Relaxed point defects in MgSc2Zr4O12 (P-1)

Each is one defect in a periodic cell, named by the atoms that it adds and removes. Nearby atoms may have rearranged, and its site needn't be the most stable one. Unless it was free, the lattice is the bulk crystal's, which may come from another functional.

One O vacancy (Mg6O71Sc12Zr24), relaxed in r2SCAN:
113
Lattice="6.1816 7.202 -5.9896 4.1679 19.1816 -5.9667 17.4073 6.0411 -0.0614" pbc="T T T"
O 12.283 25.897 -11.433
Zr 23.705 29.922 -11.192
O 25.557 28.795 -10.939
Sc 19.718 26.854 -10.198
Sc 25.861 26.878 -10.236
O 15.638 26.434 -10.06
O 21.771 26.474 -10.076
Zr 21.682 24.218 -9.655
Zr 15.552 24.187 -9.623
O 17.559 23.267 -9.485
O 25.873 24.823 -9.483
O 11.409 23.301 -9.442
O 13.6 24.781 -9.418
O 19.732 24.801 -9.449
O 19.334 20.825 -8.562
O 10.251 16.322 -8.493
O 7.057 20.803 -8.524
O 13.185 20.813 -8.544
O 9.232 22.326 -8.472
O 15.365 22.324 -8.506
O 21.506 22.35 -8.527
Zr 17.382 21.412 -8.367
Zr 23.511 21.44 -8.388
Zr 22.509 27.423 -8.383
Zr 11.233 21.411 -8.339
O 23.434 19.176 -7.966
O 22.426 25.167 -7.959
O 11.145 19.145 -7.919
O 17.295 19.153 -7.946
Sc 7.069 18.747 -7.78
Sc 13.191 18.756 -7.79
Sc 19.345 18.775 -7.808
Sc 18.339 24.763 -7.798
O 13.438 16.816 -7.067
O 19.647 16.86 -7.098
O 12.502 22.834 -7.057
O 18.645 22.851 -7.082
O 7.355 16.849 -7.044
Zr 9.215 15.692 -6.815
Zr 15.345 15.692 -6.817
Zr 21.497 15.728 -6.849
Zr 14.351 21.693 -6.808
Zr 20.492 21.718 -6.831
O 9.419 13.726 -6.519
O 15.508 13.712 -6.512
O 8.36 19.689 -6.495
O 14.5 19.707 -6.527
O 20.632 19.73 -6.528
O 6.4 9.218 -6.401
O 5.392 15.204 -6.383
O 17.664 15.232 -6.44
O 10.518 21.208 -6.4
O 16.662 21.224 -6.425
Mg 6.178 7.205 -5.989
Mg 5.179 13.197 -5.977
Mg 11.321 13.213 -5.992
Mg 17.45 13.222 -6.022
Mg 10.307 19.194 -5.994
Mg 16.44 19.212 -6.018
O 11.094 11.198 -5.585
O 17.233 11.212 -5.609
O 10.162 17.134 -5.582
O 16.214 17.204 -5.611
O 22.365 17.232 -5.633
O 21.359 23.211 -5.613
O 7.145 12.708 -5.498
O 13.26 12.706 -5.505
O 19.398 12.727 -5.534
O 12.254 18.716 -5.5
O 18.386 18.718 -5.519
Zr 7.268 10.716 -5.182
Zr 13.403 10.719 -5.198
Zr 6.251 16.71 -5.162
Zr 12.365 16.724 -5.199
Zr 18.53 16.731 -5.221
O 15.25 9.585 -4.956
O 20.383 15.597 -4.968
O 9.11 9.569 -4.93
O 8.106 15.569 -4.922
O 14.245 15.573 -4.945
Sc 20.681 13.68 -4.252
Sc 9.412 7.657 -4.197
Sc 8.408 13.656 -4.184
Sc 14.545 13.667 -4.225
O 5.307 7.242 -4.073
O 10.456 13.262 -4.069
O 16.597 13.282 -4.09
O 4.326 13.26 -4.046
Zr 16.515 11.026 -3.667
Zr 5.24 5.025 -3.63
Zr 4.242 10.995 -3.628
Zr 10.374 11.003 -3.646
O 6.245 10.109 -3.491
O 12.38 10.081 -3.511
O 18.518 10.109 -3.531
O 14.557 11.605 -3.47
O 20.686 11.628 -3.491
O 17.512 16.102 -3.529
O 8.421 11.596 -3.446
O 14.15 7.635 -2.589
O 16.329 9.153 -2.554
O 1.875 7.612 -2.541
O 8.029 7.617 -2.539
O 10.191 9.129 -2.528
Zr 6.061 8.22 -2.375
Zr 12.197 8.217 -2.393
O 12.115 5.955 -1.967
O 5.959 6.005 -1.915
Sc 1.899 5.554 -1.775
Sc 8.021 5.574 -1.795
O 2.205 3.64 -1.07
Zr 4.048 2.497 -0.819
O 15.462 6.541 -0.57
